Relaxed structures from a DFT study of atomic O adsorbed on hydroxylated monoclinic ZrO2(001), with 7.5 bridging OH per nm²

They can include metastable forms and reference structures, such as a clean host or a free molecule. Learned potentials proposed many of the starting structures, and made any amorphous part.

A slab (H16O73Zr32), relaxed in r2SCAN+rVV10 with the first 36 atoms held:
121
Lattice="10.2553 0 0 0 10.4642 0 0 0 29" pbc="T T F"
H 3.344 1.965 5.001
H 8.471 1.965 5.001
H 3.344 7.197 5
H 8.47 7.197 5.002
O 3.894 1.322 5.456
O 9.021 1.323 5.457
O 3.893 6.554 5.456
O 9.021 6.554 5.457
H 0.603 0.282 5.557
H 5.73 0.278 5.562
H 0.602 5.511 5.561
H 5.73 5.51 5.561
O 4.349 3.903 5.783
O 9.478 3.904 5.783
O 4.349 9.136 5.783
O 9.477 9.136 5.783
O 1.222 0.825 6.076
O 6.349 0.824 6.078
O 1.222 6.057 6.077
O 6.349 6.056 6.077
Zr 3.026 5.014 6.702
Zr 8.153 5.014 6.702
Zr 3.026 10.246 6.702
Zr 8.154 10.246 6.702
Zr 5.121 2.435 6.93
Zr 10.249 2.435 6.93
Zr 5.122 7.667 6.93
Zr 10.249 7.667 6.93
O 1.74 3.493 7.247
O 6.868 3.492 7.246
O 1.74 8.725 7.247
O 6.868 8.724 7.247
O 3.649 1.244 8.036
O 8.777 1.244 8.037
O 3.649 6.476 8.036
O 8.777 6.476 8.037
O 4.068 3.924 8.338
O 9.197 3.923 8.336
O 4.069 9.158 8.34
O 9.198 9.158 8.338
O 0.861 1.637 8.846
O 5.987 1.64 8.849
O 0.863 6.869 8.842
O 5.989 6.872 8.841
Zr 2.496 2.8 9.24
Zr 7.626 2.797 9.239
Zr 2.495 8.034 9.243
Zr 7.624 8.033 9.238
Zr 4.758 0.223 9.679
Zr 9.889 0.222 9.68
Zr 4.756 5.458 9.674
Zr 9.888 5.453 9.671
O 1.309 4.275 9.998
O 6.439 4.282 9.988
O 1.314 9.515 9.999
O 6.441 9.519 9.991
O 3.185 1.338 10.635
O 8.313 1.334 10.634
O 3.185 6.57 10.63
O 8.318 6.567 10.622
O 3.656 3.881 10.922
O 8.785 3.873 10.918
O 3.664 9.112 10.925
O 8.788 9.109 10.916
O 0.401 0.927 11.577
O 5.522 0.922 11.579
O 0.407 6.16 11.556
O 5.532 6.164 11.552
Zr 2.09 4.992 11.879
Zr 7.219 4.996 11.86
Zr 2.103 10.229 11.887
Zr 7.215 10.219 11.877
Zr 4.337 2.426 12.318
Zr 9.467 2.417 12.317
Zr 4.348 7.656 12.317
Zr 9.494 7.659 12.299
O 0.85 3.571 12.702
O 5.995 3.569 12.683
O 0.892 8.781 12.68
O 6.032 8.752 12.671
O 2.752 1.31 13.24
O 7.875 1.292 13.236
O 2.77 6.535 13.225
O 7.919 6.522 13.213
O 3.196 3.988 13.502
O 8.328 3.982 13.491
O 3.22 9.231 13.513
O 8.369 9.208 13.493
O 5.046 1.819 14.325
O 10.161 1.773 14.348
O 5.111 6.947 14.304
O 10.219 6.989 14.318
Zr 1.696 2.787 14.627
Zr 6.827 2.808 14.595
Zr 6.903 7.947 14.577
Zr 1.729 8.021 14.611
Zr 8.97 5.426 14.846
Zr 8.895 0.209 14.862
Zr 3.787 0.266 14.897
Zr 3.807 5.449 14.858
O 5.638 9.633 15.098
O 5.645 4.431 15.441
O 0.475 9.664 15.41
O 0.524 4.441 15.46
O 2.385 1.33 15.809
O 7.532 1.31 15.813
O 7.632 6.508 15.786
O 2.473 6.551 15.787
H 1.152 5.026 15.927
H 6.273 5.018 15.904
H 1.092 10.263 15.874
O 2.973 3.889 16.078
O 8.107 3.864 16.056
O 2.938 9.134 16.073
O 8.03 9.104 16.067
H 6.351 0.486 16.292
O 5.524 10.335 16.374
H 8.623 3.217 16.543
H 3.495 3.248 16.565
H 8.564 8.489 16.576
H 3.415 8.533 16.65

A slab (H16O73Zr32), relaxed in r2SCAN+rVV10 with the first 36 atoms held:
121
Lattice="10.2553 0 0 0 10.4642 0 0 0 29" pbc="T T F"
H 3.344 1.965 5.001
H 8.471 1.965 5.001
H 3.344 7.197 5
H 8.47 7.197 5.002
O 3.894 1.322 5.456
O 9.021 1.323 5.457
O 3.893 6.554 5.456
O 9.021 6.554 5.457
H 0.603 0.282 5.557
H 5.73 0.278 5.562
H 0.602 5.511 5.561
H 5.73 5.51 5.561
O 4.349 3.903 5.783
O 9.478 3.904 5.783
O 4.349 9.136 5.783
O 9.477 9.136 5.783
O 1.222 0.825 6.076
O 6.349 0.824 6.078
O 1.222 6.057 6.077
O 6.349 6.056 6.077
Zr 3.026 5.014 6.702
Zr 8.153 5.014 6.702
Zr 3.026 10.246 6.702
Zr 8.154 10.246 6.702
Zr 5.121 2.435 6.93
Zr 10.249 2.435 6.93
Zr 5.122 7.667 6.93
Zr 10.249 7.667 6.93
O 1.74 3.493 7.247
O 6.868 3.492 7.246
O 1.74 8.725 7.247
O 6.868 8.724 7.247
O 3.649 1.244 8.036
O 8.777 1.244 8.037
O 3.649 6.476 8.036
O 8.777 6.476 8.037
O 4.066 3.925 8.341
O 9.199 3.925 8.34
O 4.07 9.155 8.333
O 9.196 9.156 8.336
O 0.862 1.637 8.839
O 5.99 1.64 8.84
O 0.865 6.865 8.844
O 5.987 6.869 8.846
Zr 2.492 2.805 9.242
Zr 7.624 2.801 9.24
Zr 2.5 8.031 9.239
Zr 7.624 8.03 9.236
Zr 4.762 0.223 9.67
Zr 9.882 0.225 9.671
Zr 4.756 5.455 9.68
Zr 9.895 5.452 9.681
O 1.313 4.278 10.013
O 6.438 4.282 9.993
O 1.306 9.509 9.99
O 6.441 9.515 9.985
O 3.183 1.336 10.624
O 8.313 1.337 10.626
O 3.183 6.568 10.647
O 8.32 6.567 10.63
O 3.659 3.881 10.93
O 8.787 3.88 10.925
O 3.66 9.108 10.903
O 8.783 9.107 10.917
O 0.407 0.939 11.55
O 5.524 0.926 11.558
O 0.412 6.168 11.572
O 5.532 6.159 11.564
Zr 2.102 10.246 11.847
Zr 2.103 4.992 11.908
Zr 7.216 4.982 11.879
Zr 7.212 10.224 11.872
Zr 4.345 2.427 12.32
Zr 9.476 2.421 12.315
Zr 9.454 7.642 12.297
Zr 4.347 7.651 12.315
O 6.011 3.539 12.68
O 0.878 3.559 12.7
O 0.848 8.813 12.688
O 5.996 8.794 12.681
O 2.769 1.301 13.218
O 7.891 1.288 13.218
O 7.901 6.518 13.222
O 2.763 6.542 13.286
O 3.228 3.977 13.521
O 8.339 3.968 13.505
O 3.197 9.241 13.453
O 8.336 9.199 13.5
O 5.074 1.738 14.326
O 10.201 1.748 14.306
O 5.088 7.003 14.29
O 10.228 6.961 14.325
Zr 1.66 8.094 14.541
Zr 1.734 2.746 14.602
Zr 6.84 2.765 14.613
Zr 6.855 8.01 14.617
Zr 3.81 0.185 14.861
Zr 8.925 0.217 14.851
Zr 8.931 5.425 14.865
Zr 3.859 5.473 14.918
O 5.689 4.455 15.361
O 0.514 9.693 15.409
O 5.652 9.653 15.428
O 0.467 4.351 15.454
O 2.39 1.193 15.764
O 7.597 1.311 15.79
O 7.608 6.548 15.784
H 1.156 10.339 15.791
H 1.099 4.957 15.888
H 6.285 5.012 15.895
O 2.208 6.444 15.878
H 6.265 10.226 15.925
O 3.001 3.793 15.984
O 2.995 8.964 15.963
O 8.069 3.88 16.089
O 8.104 9.119 16.078
H 8.624 3.241 16.544
H 3.443 8.257 16.473
H 8.626 8.48 16.569
O 3.44 6.47 16.695
H 3.005 3.676 16.936
